Relaxed structures from a DFT study of Mg substituting for Cu at the (211) twin boundary in θ-CuAl2

They can include metastable forms and reference structures, such as a clean host or a free molecule. Learned potentials proposed many of the starting structures, and made any amorphous part.

A periodic cell (Al96Cu47Mg), relaxed in r2SCAN with the first 24 atoms held:
144
Lattice="6.8402 -4.8015 0 1.689 9.603 0 0 0 28.1067" pbc="T T T"
Cu 1.464 2.077 0.713
Cu 2.308 6.878 0.713
Al 4.456 -0.753 1.02
Al 5.3 4.048 1.02
Al 5.98 -3.622 1.318
Al 6.825 1.18 1.318
Al 1.536 -0.371 1.495
Al 2.381 4.43 1.495
Al 3.8 1.877 1.702
Al 4.644 6.678 1.702
Cu 6.787 -1.255 1.821
Cu 7.631 3.546 1.821
Cu 1.587 2.341 26.371
Cu 2.431 7.142 26.371
Al 5.429 0.671 26.752
Al 6.273 5.473 26.752
Al 0.71 0.084 27.033
Al 1.554 4.885 27.033
Al 2.979 -1.721 27.088
Al 3.823 3.08 27.088
Al 6.177 -1.979 27.387
Al 7.022 2.823 27.387
Cu 3.087 0.707 27.653
Cu 3.932 5.509 27.653
Cu 5.326 0.294 3.052
Cu 6.17 5.097 3.053
Al 1.455 2.053 3.259
Al 2.3 6.857 3.262
Al 5.309 -2.19 3.703
Al 3.007 -0.572 3.67
Al 6.154 2.612 3.703
Al 3.851 4.231 3.669
Al 7.636 -0.088 3.997
Al 8.48 4.715 3.999
Cu 3.805 1.757 4.23
Cu 4.65 6.561 4.236
Cu 2.296 3.218 5.388
Cu 3.142 8.022 5.397
Al 5.3 0.228 5.603
Al 6.147 5.032 5.605
Al 6.801 -2.426 5.918
Al 7.647 2.377 5.915
Al 2.313 0.754 6.047
Al 3.154 5.553 6.046
Al 3.811 -1.888 6.339
Al 4.653 2.91 6.328
Cu 7.646 -0.102 6.543
Cu 8.493 4.705 6.547
Cu 5.307 -3.426 7.722
Cu 6.152 1.377 7.708
Al 2.295 3.157 7.939
Al 3.147 7.966 7.947
Al 6.139 -1.1 8.337
Al 3.808 0.519 8.27
Al 6.974 3.701 8.321
Al 4.649 5.32 8.268
Al 0.813 1.029 8.677
Al 1.662 5.826 8.661
Cu 3.801 -1.949 8.885
Cu 4.638 2.853 8.869
Cu 2.319 -0.495 10.087
Cu 3.15 4.295 10.078
Al 6.133 1.318 10.219
Al 5.298 -3.462 10.258
Al 0.808 3.434 10.54
Al 1.681 8.243 10.489
Al 3.171 1.83 10.704
Al 4.035 6.624 10.707
Al 4.651 -0.767 11.013
Al 5.469 4.043 10.999
Cu 0.808 0.959 11.232
Cu 1.647 5.734 11.219
Cu 6.988 2.519 12.195
Cu 6.119 -2.291 12.303
Al 2.341 -0.55 12.656
Al 3.112 4.146 12.666
Al 4.712 1.726 12.941
Al 7.81 4.803 12.928
Al 7.026 -0.042 13.011
Al 5.55 6.557 13.02
Al 2.561 6.842 13.179
Al 1.524 2.005 13.331
Cu 4.65 -0.691 13.605
Cu 5.439 4.114 13.587
Mg 7.032 2.527 14.62
Cu 6.235 -2.158 14.752
Al 3.257 0.748 15.071
Al 4.064 5.56 15.081
Al 2.662 8.372 15.349
Al 1.725 3.596 15.403
Al 7.013 5.178 15.552
Al 6.122 0.156 15.674
Al 3.905 -1.896 15.765
Al 4.638 2.935 15.813
Cu 0.919 1.208 15.885
Cu 1.734 6.034 15.964
Cu 2.383 -0.31 17.13
Cu 3.209 4.515 17.155
Al 6.249 -2.117 17.338
Al 7.063 2.727 17.407
Al 5.54 5.361 17.744
Al 4.666 0.576 17.8
Al 2.376 2.174 17.784
Al 3.221 6.99 17.804
Al 0.068 0.055 18.082
Al 0.885 4.848 18.111
Cu 3.893 -1.774 18.315
Cu 4.72 3.043 18.336
Cu 5.405 -3.226 19.477
Cu 6.232 1.573 19.506
Al 2.401 -0.227 19.687
Al 3.235 4.58 19.704
Al 0.901 2.433 20.01
Al 1.734 7.235 20.018
Al 5.382 -0.763 20.144
Al 6.235 4.051 20.132
Al 3.883 1.893 20.445
Al 4.737 6.692 20.428
Cu 0.058 0.11 20.64
Cu 0.893 4.904 20.651
Cu 2.396 3.436 21.813
Cu 3.244 8.239 21.802
Al 5.406 -3.143 22.032
Al 6.249 1.661 22.044
Al 3.898 -0.503 22.375
Al 1.571 1.11 22.426
Al 4.746 4.298 22.368
Al 2.414 5.913 22.425
Al 6.89 -1.013 22.776
Al 7.739 3.794 22.768
Cu 3.907 1.969 22.981
Cu 4.752 6.768 22.971
Cu 5.396 0.529 24.18
Cu 6.242 5.331 24.176
Al 2.412 3.501 24.336
Al 3.257 8.301 24.33
Al 6.891 -3.395 24.614
Al 7.735 1.407 24.615
Al 4.525 -1.799 24.822
Al 5.369 3.005 24.825
Al 3.066 0.799 25.097
Al 3.913 5.603 25.095
Cu 6.905 -0.913 25.317
Cu 7.75 3.89 25.315

A periodic cell (Al96Cu47Mg), relaxed in r2SCAN with the first 24 atoms held:
144
Lattice="6.8402 -4.8015 0 1.689 9.603 0 0 0 28.1067" pbc="T T T"
Cu 1.464 2.077 0.713
Cu 2.308 6.878 0.713
Al 4.456 -0.753 1.02
Al 5.3 4.048 1.02
Al 5.98 -3.622 1.318
Al 6.825 1.18 1.318
Al 1.536 -0.371 1.495
Al 2.381 4.43 1.495
Al 3.8 1.877 1.702
Al 4.644 6.678 1.702
Cu 6.787 -1.255 1.821
Cu 7.631 3.546 1.821
Cu 1.587 2.341 26.371
Cu 2.431 7.142 26.371
Al 5.429 0.671 26.752
Al 6.273 5.473 26.752
Al 0.71 0.084 27.033
Al 1.554 4.885 27.033
Al 2.979 -1.721 27.088
Al 3.823 3.08 27.088
Al 6.177 -1.979 27.387
Al 7.022 2.823 27.387
Cu 3.087 0.707 27.653
Cu 3.932 5.509 27.653
Cu 5.326 0.291 3.054
Cu 6.171 5.093 3.055
Al 1.454 2.05 3.261
Al 2.299 6.852 3.261
Al 5.311 -2.194 3.705
Al 3.006 -0.578 3.67
Al 6.156 2.608 3.706
Al 3.85 4.224 3.67
Al 7.636 -0.093 4.001
Al 8.481 4.709 4
Cu 3.806 1.752 4.233
Cu 4.649 6.554 4.233
Cu 2.296 3.209 5.394
Cu 3.142 8.012 5.394
Al 5.3 0.218 5.603
Al 6.147 5.02 5.604
Al 6.8 -2.44 5.92
Al 7.646 2.362 5.921
Al 2.311 0.743 6.047
Al 3.153 5.545 6.046
Al 3.812 -1.903 6.338
Al 4.657 2.901 6.334
Cu 7.643 -0.115 6.551
Cu 8.492 4.689 6.55
Cu 5.308 -3.444 7.721
Cu 6.149 1.357 7.722
Al 2.298 3.14 7.941
Al 3.148 7.951 7.945
Al 6.137 -1.121 8.344
Al 3.805 0.496 8.268
Al 6.981 3.687 8.335
Al 4.65 5.306 8.264
Al 0.818 1.006 8.679
Al 1.663 5.822 8.657
Cu 3.801 -1.972 8.884
Cu 4.644 2.838 8.876
Cu 2.32 -0.525 10.089
Cu 3.155 4.285 10.069
Al 5.315 -3.484 10.261
Al 6.135 1.323 10.252
Al 0.826 3.402 10.529
Al 1.665 8.23 10.542
Al 3.186 1.805 10.697
Al 4.028 6.606 10.715
Al 4.661 -0.802 10.999
Al 5.498 4.022 10.992
Cu 0.814 0.913 11.237
Cu 1.633 5.738 11.181
Cu 6.168 -2.333 12.319
Cu 6.982 2.505 12.298
Al 3.179 4.238 12.624
Al 2.297 -0.652 12.689
Al 6.995 -0.042 12.927
Al 4.744 1.741 12.947
Al 5.606 6.514 12.957
Al 7.947 4.738 13.084
Al 1.7 2.086 13.182
Al 2.371 6.775 13.226
Cu 4.631 -0.709 13.535
Cu 5.479 4.101 13.563
Cu 6.221 -2.01 14.763
Cu 7.135 2.736 14.753
Al 3.4 0.75 15.044
Al 4.044 5.571 15.031
Al 1.762 3.69 15.271
Al 2.76 8.156 15.334
Al 6.185 0.388 15.538
Al 6.778 5.139 15.503
Mg 0.84 1.143 15.682
Al 4.774 2.951 15.747
Al 3.911 -1.887 15.755
Cu 1.717 6.037 15.944
Cu 2.364 -0.268 17.085
Cu 3.209 4.497 17.105
Al 7.096 2.772 17.333
Al 6.199 -2.013 17.368
Al 4.701 0.579 17.729
Al 2.396 2.208 17.806
Al 5.509 5.394 17.788
Al 3.214 6.992 17.825
Al 0.897 4.884 18.09
Al 0.038 0.078 18.151
Cu 3.87 -1.74 18.307
Cu 4.744 3.048 18.295
Cu 5.386 -3.191 19.497
Cu 6.244 1.602 19.479
Al 2.39 -0.208 19.677
Al 3.242 4.584 19.67
Al 0.891 2.448 20.02
Al 1.731 7.263 20.02
Al 5.388 -0.73 20.12
Al 6.232 4.067 20.124
Al 3.889 1.906 20.415
Al 4.726 6.711 20.43
Cu 0.902 4.928 20.633
Cu 0.05 0.132 20.661
Cu 2.406 3.456 21.8
Cu 3.245 8.257 21.81
Al 5.403 -3.122 22.044
Al 6.249 1.672 22.029
Al 3.904 -0.492 22.362
Al 1.57 1.131 22.43
Al 4.752 4.31 22.365
Al 2.416 5.928 22.421
Al 6.899 -0.994 22.766
Al 7.736 3.803 22.773
Cu 3.909 1.978 22.965
Cu 4.751 6.779 22.973
Cu 5.398 0.537 24.173
Cu 6.241 5.339 24.18
Al 2.412 3.504 24.33
Al 3.257 8.307 24.336
Al 6.891 -3.389 24.616
Al 7.736 1.411 24.612
Al 4.526 -1.79 24.819
Al 5.37 3.01 24.818
Al 3.07 0.808 25.092
Al 3.912 5.606 25.094
Cu 6.905 -0.908 25.315
Cu 7.75 3.893 25.317

A periodic cell (Al96Cu47Mg), relaxed in r2SCAN with the first 24 atoms held:
144
Lattice="6.8402 -4.8015 0 1.689 9.603 0 0 0 28.1067" pbc="T T T"
Cu 1.464 2.077 0.713
Cu 2.308 6.878 0.713
Al 4.456 -0.753 1.02
Al 5.3 4.048 1.02
Al 5.98 -3.622 1.318
Al 6.825 1.18 1.318
Al 1.536 -0.371 1.495
Al 2.381 4.43 1.495
Al 3.8 1.877 1.702
Al 4.644 6.678 1.702
Cu 6.787 -1.255 1.821
Cu 7.631 3.546 1.821
Cu 1.587 2.341 26.371
Cu 2.431 7.142 26.371
Al 5.429 0.671 26.752
Al 6.273 5.473 26.752
Al 0.71 0.084 27.033
Al 1.554 4.885 27.033
Al 2.979 -1.721 27.088
Al 3.823 3.08 27.088
Al 6.177 -1.979 27.387
Al 7.022 2.823 27.387
Cu 3.087 0.707 27.653
Cu 3.932 5.509 27.653
Cu 5.322 0.284 3.05
Cu 6.167 5.087 3.052
Al 1.447 2.036 3.255
Al 2.293 6.842 3.261
Al 5.302 -2.202 3.703
Al 2.998 -0.595 3.672
Al 6.145 2.603 3.694
Al 3.844 4.21 3.672
Al 7.636 -0.109 3.993
Al 8.474 4.696 4.005
Cu 3.795 1.735 4.224
Cu 4.642 6.539 4.232
Cu 2.283 3.18 5.388
Cu 3.13 7.992 5.397
Al 5.281 0.181 5.584
Al 6.137 5.005 5.6
Al 6.785 -2.471 5.921
Al 7.641 2.34 5.904
Al 2.298 0.719 6.045
Al 3.141 5.523 6.042
Al 3.79 -1.934 6.346
Al 4.636 2.889 6.318
Cu 7.632 -0.147 6.531
Cu 8.475 4.662 6.559
Cu 6.124 1.336 7.649
Cu 5.286 -3.48 7.734
Al 2.258 3.099 7.94
Al 3.118 7.907 7.954
Al 6.104 -1.142 8.321
Al 3.782 0.459 8.263
Al 6.964 3.639 8.343
Al 4.617 5.274 8.273
Al 0.783 0.961 8.706
Al 1.64 5.782 8.666
Cu 3.77 -2.006 8.891
Cu 4.609 2.815 8.854
Cu 2.28 -0.576 10.098
Al 6.115 1.239 10.089
Cu 3.089 4.255 10.073
Al 5.261 -3.524 10.268
Al 0.745 3.355 10.515
Al 3.09 1.775 10.61
Al 1.61 8.146 10.574
Al 3.98 6.567 10.742
Al 4.645 -0.808 11.017
Al 5.426 3.997 10.975
Cu 0.757 0.85 11.27
Cu 1.559 5.698 11.282
Cu 6.073 -2.404 12.332
Mg 6.661 2.115 12.589
Al 3.099 4.227 12.624
Al 2.324 -0.644 12.677
Al 7.702 4.709 12.93
Al 5.512 6.546 13.034
Al 7.261 -0.453 13.118
Al 4.103 1.8 13.089
Al 2.464 6.828 13.333
Al 1.418 1.855 13.465
Cu 4.694 -0.599 13.579
Cu 5.353 4.064 13.595
Cu 6.212 -2.059 14.822
Cu 7.189 2.966 14.869
Al 4.106 5.594 15.112
Al 3.264 0.759 15.227
Al 6.206 0.542 15.416
Al 2.662 8.514 15.356
Al 1.654 3.663 15.535
Al 7.053 5.28 15.612
Al 3.909 -1.844 15.778
Al 4.782 2.982 15.784
Cu 1.787 6.141 15.878
Cu 0.932 1.318 15.99
Cu 3.241 4.572 17.148
Cu 2.394 -0.25 17.201
Al 6.26 -1.976 17.373
Al 7.128 2.834 17.382
Al 4.777 0.622 17.702
Al 2.428 2.243 17.837
Al 5.552 5.431 17.776
Al 3.248 7.05 17.785
Al 0.09 0.151 18.131
Al 0.927 4.969 18.075
Cu 3.928 -1.697 18.328
Cu 4.758 3.095 18.323
Cu 5.42 -3.156 19.505
Cu 6.269 1.637 19.479
Al 2.428 -0.174 19.73
Al 3.256 4.626 19.695
Al 0.915 2.483 20.032
Al 1.765 7.29 20.013
Al 5.41 -0.689 20.143
Al 6.257 4.103 20.138
Al 3.916 1.95 20.434
Al 4.753 6.74 20.433
Cu 0.919 4.959 20.639
Cu 0.072 0.159 20.662
Cu 2.415 3.484 21.816
Cu 3.26 8.277 21.816
Al 6.265 1.698 22.037
Al 5.421 -3.102 22.051
Al 3.914 -0.472 22.376
Al 1.588 1.153 22.43
Al 4.761 4.328 22.37
Al 2.427 5.953 22.427
Al 6.909 -0.971 22.769
Al 7.751 3.825 22.773
Cu 3.922 1.999 22.975
Cu 4.765 6.796 22.977
Cu 5.407 0.553 24.18
Cu 6.25 5.352 24.181
Al 2.42 3.515 24.341
Al 3.265 8.317 24.342
Al 6.898 -3.383 24.615
Al 7.741 1.42 24.614
Al 4.532 -1.777 24.826
Al 5.376 3.023 24.826
Al 3.077 0.817 25.092
Al 3.92 5.617 25.094
Cu 6.909 -0.902 25.317
Cu 7.754 3.9 25.318

A periodic cell (Al96Cu47Mg), relaxed in r2SCAN with the first 24 atoms held:
144
Lattice="6.8402 -4.8015 0 1.689 9.603 0 0 0 28.1067" pbc="T T T"
Cu 1.464 2.077 0.713
Cu 2.308 6.878 0.713
Al 4.456 -0.753 1.02
Al 5.3 4.048 1.02
Al 5.98 -3.622 1.318
Al 6.825 1.18 1.318
Al 1.536 -0.371 1.495
Al 2.381 4.43 1.495
Al 3.8 1.877 1.702
Al 4.644 6.678 1.702
Cu 6.787 -1.255 1.821
Cu 7.631 3.546 1.821
Cu 1.587 2.341 26.371
Cu 2.431 7.142 26.371
Al 5.429 0.671 26.752
Al 6.273 5.473 26.752
Al 0.71 0.084 27.033
Al 1.554 4.885 27.033
Al 2.979 -1.721 27.088
Al 3.823 3.08 27.088
Al 6.177 -1.979 27.387
Al 7.022 2.823 27.387
Cu 3.087 0.707 27.653
Cu 3.932 5.509 27.653
Cu 5.313 0.274 3.048
Cu 6.159 5.077 3.052
Al 1.433 2.02 3.248
Al 2.282 6.824 3.253
Al 5.292 -2.213 3.695
Al 2.987 -0.618 3.672
Al 6.134 2.588 3.693
Al 3.836 4.188 3.666
Al 7.617 -0.119 3.993
Al 8.462 4.681 4.006
Cu 3.779 1.711 4.223
Cu 4.628 6.517 4.229
Cu 2.258 3.158 5.37
Cu 3.105 7.958 5.388
Al 5.258 0.149 5.577
Al 6.107 4.967 5.594
Al 6.761 -2.512 5.919
Al 7.608 2.293 5.912
Al 2.252 0.689 6.023
Al 3.11 5.492 6.027
Al 3.767 -1.968 6.346
Al 4.617 2.84 6.309
Cu 7.596 -0.187 6.527
Cu 8.435 4.614 6.548
Cu 5.251 -3.521 7.725
Cu 6.089 1.265 7.686
Al 2.214 3.038 7.898
Al 3.085 7.855 7.933
Al 3.729 0.381 8.219
Al 4.589 5.222 8.249
Al 6.078 -1.2 8.325
Al 6.917 3.596 8.319
Al 1.591 5.737 8.645
Al 0.739 0.914 8.681
Cu 4.563 2.722 8.814
Cu 3.741 -2.066 8.905
Cu 3.053 4.198 9.985
Cu 2.219 -0.653 10.08
Al 6.099 1.195 10.207
Al 5.213 -3.606 10.287
Al 2.987 1.708 10.522
Al 0.696 3.301 10.539
Al 1.569 8.092 10.53
Al 3.964 6.468 10.771
Al 5.417 3.837 10.858
Al 4.584 -0.918 11.015
Cu 0.707 0.815 11.228
Cu 1.574 5.649 11.217
Cu 6.015 -2.482 12.387
Cu 6.883 2.367 12.362
Al 2.857 3.882 12.434
Al 2.226 -0.702 12.649
Al 4.566 1.464 12.596
Al 6.923 -0.174 12.911
Al 7.895 4.577 12.997
Al 5.423 6.631 13.109
Al 1.394 1.844 13.393
Al 2.335 6.628 13.386
Cu 4.58 -0.715 13.613
Mg 5.268 3.962 13.602
Cu 6.376 -1.866 14.812
Cu 7.185 2.905 14.847
Al 3.373 0.923 15.054
Al 2.009 3.744 15.219
Al 4.195 5.778 15.298
Al 2.71 8.529 15.333
Al 6.318 0.54 15.541
Al 7.185 5.353 15.574
Al 4.036 -1.694 15.826
Cu 1.052 1.418 15.916
Cu 1.852 6.175 15.947
Al 4.85 2.97 16.017
Cu 2.479 -0.15 17.133
Cu 3.29 4.63 17.217
Al 6.353 -1.916 17.362
Al 7.225 2.888 17.41
Al 4.808 0.686 17.76
Al 2.478 2.325 17.796
Al 5.652 5.484 17.768
Al 3.332 7.139 17.799
Al 0.17 0.234 18.077
Al 0.984 5.005 18.111
Cu 3.982 -1.629 18.334
Cu 4.821 3.171 18.417
Cu 5.484 -3.097 19.491
Cu 6.327 1.691 19.523
Al 2.466 -0.123 19.698
Al 3.311 4.688 19.752
Al 0.975 2.536 20.021
Al 1.819 7.327 20.022
Al 5.465 -0.64 20.156
Al 6.314 4.17 20.178
Al 4.812 6.811 20.433
Al 3.952 1.983 20.455
Cu 0.125 0.205 20.636
Cu 0.966 5.001 20.666
Cu 2.449 3.518 21.835
Cu 3.297 8.325 21.815
Al 5.456 -3.069 22.047
Al 6.302 1.729 22.067
Al 3.946 -0.44 22.375
Al 1.615 1.19 22.433
Al 4.787 4.363 22.385
Al 2.465 5.996 22.439
Al 6.938 -0.944 22.778
Al 7.788 3.868 22.768
Cu 3.948 2.028 22.987
Cu 4.795 6.835 22.98
Cu 5.422 0.571 24.185
Cu 6.27 5.377 24.182
Al 3.281 8.334 24.35
Al 2.437 3.533 24.357
Al 6.911 -3.37 24.612
Al 7.753 1.431 24.613
Al 4.546 -1.757 24.836
Al 5.391 3.046 24.837
Al 3.089 0.833 25.093
Al 3.937 5.638 25.091
Cu 6.919 -0.892 25.32
Cu 7.763 3.91 25.318

A periodic cell (Al96Cu47Mg), relaxed in r2SCAN with the first 24 atoms held:
144
Lattice="6.8402 -4.8015 0 1.689 9.603 0 0 0 28.1067" pbc="T T T"
Cu 1.464 2.077 0.713
Cu 2.308 6.878 0.713
Al 4.456 -0.753 1.02
Al 5.3 4.048 1.02
Al 5.98 -3.622 1.318
Al 6.825 1.18 1.318
Al 1.536 -0.371 1.495
Al 2.381 4.43 1.495
Al 3.8 1.877 1.702
Al 4.644 6.678 1.702
Cu 6.787 -1.255 1.821
Cu 7.631 3.546 1.821
Cu 1.587 2.341 26.371
Cu 2.431 7.142 26.371
Al 5.429 0.671 26.752
Al 6.273 5.473 26.752
Al 0.71 0.084 27.033
Al 1.554 4.885 27.033
Al 2.979 -1.721 27.088
Al 3.823 3.08 27.088
Al 6.177 -1.979 27.387
Al 7.022 2.823 27.387
Cu 3.087 0.707 27.653
Cu 3.932 5.509 27.653
Cu 6.169 5.093 3.047
Cu 5.325 0.29 3.056
Al 1.455 2.054 3.262
Al 2.297 6.848 3.255
Al 5.312 -2.194 3.706
Al 3.007 -0.58 3.667
Al 6.149 2.607 3.696
Al 3.851 4.224 3.669
Al 7.636 -0.093 4.003
Al 8.481 4.707 3.986
Cu 3.803 1.754 4.235
Cu 4.65 6.553 4.226
Cu 2.301 3.217 5.397
Cu 3.137 8.001 5.381
Al 5.306 0.223 5.607
Al 6.135 5.023 5.592
Al 6.808 -2.433 5.918
Al 7.638 2.356 5.907
Al 2.309 0.739 6.029
Al 3.166 5.545 6.055
Al 3.805 -1.893 6.325
Al 4.657 2.909 6.34
Cu 8.467 4.67 6.513
Cu 7.656 -0.102 6.557
Cu 5.289 -3.434 7.705
Cu 6.154 1.371 7.719
Al 3.141 7.942 7.941
Al 2.319 3.174 7.968
Al 6.108 -1.105 8.305
Al 3.79 0.534 8.266
Al 6.984 3.703 8.331
Al 4.644 5.319 8.3
Al 0.831 1.017 8.498
Al 1.668 5.816 8.699
Cu 3.785 -1.929 8.865
Cu 4.667 2.859 8.887
Cu 2.323 -0.507 10.103
Cu 3.156 4.276 10.13
Al 5.164 -3.432 10.239
Al 6.175 1.348 10.276
Al 0.742 3.615 10.519
Al 1.656 8.11 10.508
Al 3.395 1.83 10.782
Al 4.052 6.626 10.778
Al 4.65 -0.755 11.048
Al 5.49 4.024 11.066
Mg 0.827 0.996 11.17
Cu 1.689 5.746 11.314
Cu 6.146 -2.3 12.32
Cu 6.996 2.515 12.343
Al 3.113 4.108 12.732
Al 2.336 -0.68 12.79
Al 7.065 -0.072 13.064
Al 4.796 1.748 13.143
Al 7.859 4.728 13.125
Al 5.61 6.544 13.064
Al 2.392 6.806 13.385
Al 1.536 1.983 13.489
Cu 4.661 -0.681 13.64
Cu 5.457 4.132 13.637
Cu 6.218 -2.116 14.8
Cu 7.06 2.72 14.797
Al 4.088 5.576 15.116
Al 3.279 0.754 15.151
Al 1.672 3.64 15.475
Al 2.542 8.421 15.452
Al 6.149 0.374 15.59
Al 6.983 5.169 15.633
Al 3.894 -1.875 15.791
Al 4.737 2.955 15.799
Cu 0.913 1.254 15.942
Cu 1.746 6.065 15.911
Cu 2.373 -0.288 17.165
Cu 3.211 4.519 17.154
Al 6.236 -2.05 17.363
Al 7.08 2.756 17.355
Al 4.694 0.584 17.772
Al 2.383 2.199 17.823
Al 5.52 5.388 17.79
Al 3.226 6.997 17.805
Al 0.058 0.09 18.111
Al 0.898 4.897 18.102
Cu 3.894 -1.747 18.334
Cu 4.734 3.056 18.334
Cu 5.403 -3.204 19.5
Cu 6.248 1.6 19.492
Al 2.401 -0.21 19.708
Al 3.239 4.595 19.702
Al 0.896 2.45 20.029
Al 1.746 7.25 20.021
Al 5.392 -0.736 20.143
Al 6.235 4.065 20.147
Al 3.891 1.912 20.439
Al 4.737 6.708 20.442
Cu 0.899 4.926 20.65
Cu 0.056 0.12 20.651
Cu 2.4 3.454 21.814
Cu 3.246 8.252 21.814
Al 5.409 -3.13 22.044
Al 6.253 1.675 22.042
Al 3.902 -0.491 22.377
Al 1.574 1.125 22.429
Al 4.745 4.312 22.377
Al 2.418 5.927 22.429
Al 6.895 -0.997 22.774
Al 7.741 3.803 22.776
Cu 3.91 1.98 22.979
Cu 4.756 6.781 22.981
Cu 5.399 0.538 24.18
Cu 6.244 5.339 24.182
Al 2.414 3.508 24.337
Al 3.258 8.309 24.337
Al 6.893 -3.39 24.615
Al 7.736 1.412 24.615
Al 4.527 -1.789 24.827
Al 5.372 3.012 24.826
Al 3.07 0.805 25.096
Al 3.914 5.606 25.097
Cu 6.906 -0.908 25.317
Cu 7.751 3.894 25.319

A periodic cell (Al96Cu47Mg), relaxed in r2SCAN with the first 24 atoms held:
144
Lattice="6.8402 -4.8015 0 1.689 9.603 0 0 0 28.1067" pbc="T T T"
Cu 1.464 2.077 0.713
Cu 2.308 6.878 0.713
Al 4.456 -0.753 1.02
Al 5.3 4.048 1.02
Al 5.98 -3.622 1.318
Al 6.825 1.18 1.318
Al 1.536 -0.371 1.495
Al 2.381 4.43 1.495
Al 3.8 1.877 1.702
Al 4.644 6.678 1.702
Cu 6.787 -1.255 1.821
Cu 7.631 3.546 1.821
Cu 1.587 2.341 26.371
Cu 2.431 7.142 26.371
Al 5.429 0.671 26.752
Al 6.273 5.473 26.752
Al 0.71 0.084 27.033
Al 1.554 4.885 27.033
Al 2.979 -1.721 27.088
Al 3.823 3.08 27.088
Al 6.177 -1.979 27.387
Al 7.022 2.823 27.387
Cu 3.087 0.707 27.653
Cu 3.932 5.509 27.653
Cu 5.324 0.289 3.052
Cu 6.168 5.092 3.052
Al 1.451 2.045 3.258
Al 2.295 6.847 3.258
Al 5.306 -2.195 3.699
Al 3.004 -0.583 3.668
Al 6.15 2.607 3.698
Al 3.848 4.219 3.669
Al 7.634 -0.097 3.997
Al 8.477 4.705 3.998
Cu 3.801 1.747 4.229
Cu 4.645 6.549 4.23
Cu 2.29 3.202 5.386
Cu 3.134 8.004 5.388
Al 5.293 0.21 5.597
Al 6.138 5.011 5.597
Al 6.797 -2.45 5.913
Al 7.639 2.352 5.912
Al 2.301 0.736 6.04
Al 3.147 5.537 6.042
Al 3.803 -1.909 6.329
Al 4.647 2.894 6.33
Cu 7.637 -0.124 6.542
Cu 8.481 4.676 6.542
Cu 5.297 -3.454 7.705
Cu 6.139 1.349 7.704
Al 2.286 3.128 7.934
Al 3.132 7.928 7.934
Al 6.123 -1.129 8.325
Al 3.795 0.486 8.259
Al 6.965 3.674 8.326
Al 4.639 5.289 8.262
Al 0.807 0.995 8.66
Al 1.648 5.798 8.661
Cu 3.787 -1.984 8.867
Cu 4.627 2.819 8.867
Cu 2.302 -0.542 10.066
Cu 3.141 4.262 10.073
Al 5.287 -3.504 10.23
Al 6.125 1.298 10.23
Al 0.805 3.388 10.507
Al 1.653 8.187 10.508
Al 3.167 1.784 10.704
Al 4.013 6.59 10.709
Al 4.635 -0.811 10.984
Al 5.475 3.993 10.977
Cu 0.797 0.9 11.204
Cu 1.633 5.71 11.204
Cu 6.125 -2.347 12.268
Cu 6.954 2.458 12.274
Al 2.275 -0.69 12.645
Al 3.103 4.125 12.634
Al 6.964 -0.084 12.902
Al 7.846 4.712 12.925
Al 5.595 6.518 12.947
Al 4.714 1.712 12.955
Al 1.526 1.95 13.274
Al 2.341 6.786 13.279
Cu 4.607 -0.711 13.546
Cu 5.466 4.085 13.527
Cu 6.225 -2.061 14.722
Cu 7.122 2.763 14.728
Al 4.074 5.563 14.912
Al 3.263 0.771 15.017
Al 1.702 3.657 15.223
Al 2.6 8.452 15.308
Al 6.179 0.398 15.492
Al 7.015 5.195 15.477
Al 3.879 -1.895 15.712
Al 4.804 2.906 15.684
Cu 0.939 1.299 15.827
Cu 1.769 6.089 15.885
Cu 2.416 -0.254 17.057
Mg 3.215 4.575 17.199
Al 6.24 -2.047 17.268
Al 7.101 2.8 17.309
Al 4.734 0.618 17.712
Al 5.708 5.434 17.743
Al 2.362 2.104 17.796
Al 3.214 7.19 17.788
Al 0.088 0.131 18.052
Al 7.573 0.127 18.111
Cu 3.919 -1.718 18.28
Cu 4.752 3.091 18.303
Cu 5.448 -3.162 19.486
Cu 6.246 1.655 19.507
Al 2.411 -0.193 19.659
Al 3.299 4.615 19.872
Al 0.921 2.476 20.021
Al 1.75 7.266 20.017
Al 5.403 -0.704 20.113
Al 6.246 4.103 20.148
Al 3.896 1.916 20.428
Al 4.786 6.767 20.416
Cu 0.074 0.138 20.638
Cu 0.907 4.948 20.648
Cu 2.39 3.444 21.841
Cu 3.266 8.273 21.799
Al 5.429 -3.112 22.039
Al 6.254 1.686 22.049
Al 3.925 -0.483 22.363
Al 1.575 1.127 22.435
Al 4.753 4.314 22.386
Al 2.43 5.946 22.427
Al 6.897 -0.984 22.78
Al 7.754 3.814 22.766
Cu 3.913 1.977 22.986
Cu 4.769 6.796 22.972
Cu 5.404 0.541 24.186
Cu 6.247 5.344 24.175
Al 2.419 3.511 24.348
Al 3.262 8.308 24.333
Al 6.89 -3.389 24.62
Al 7.741 1.413 24.612
Al 4.531 -1.784 24.824
Al 5.376 3.013 24.827
Al 3.073 0.804 25.099
Al 3.92 5.617 25.093
Cu 6.908 -0.907 25.322
Cu 7.752 3.893 25.314
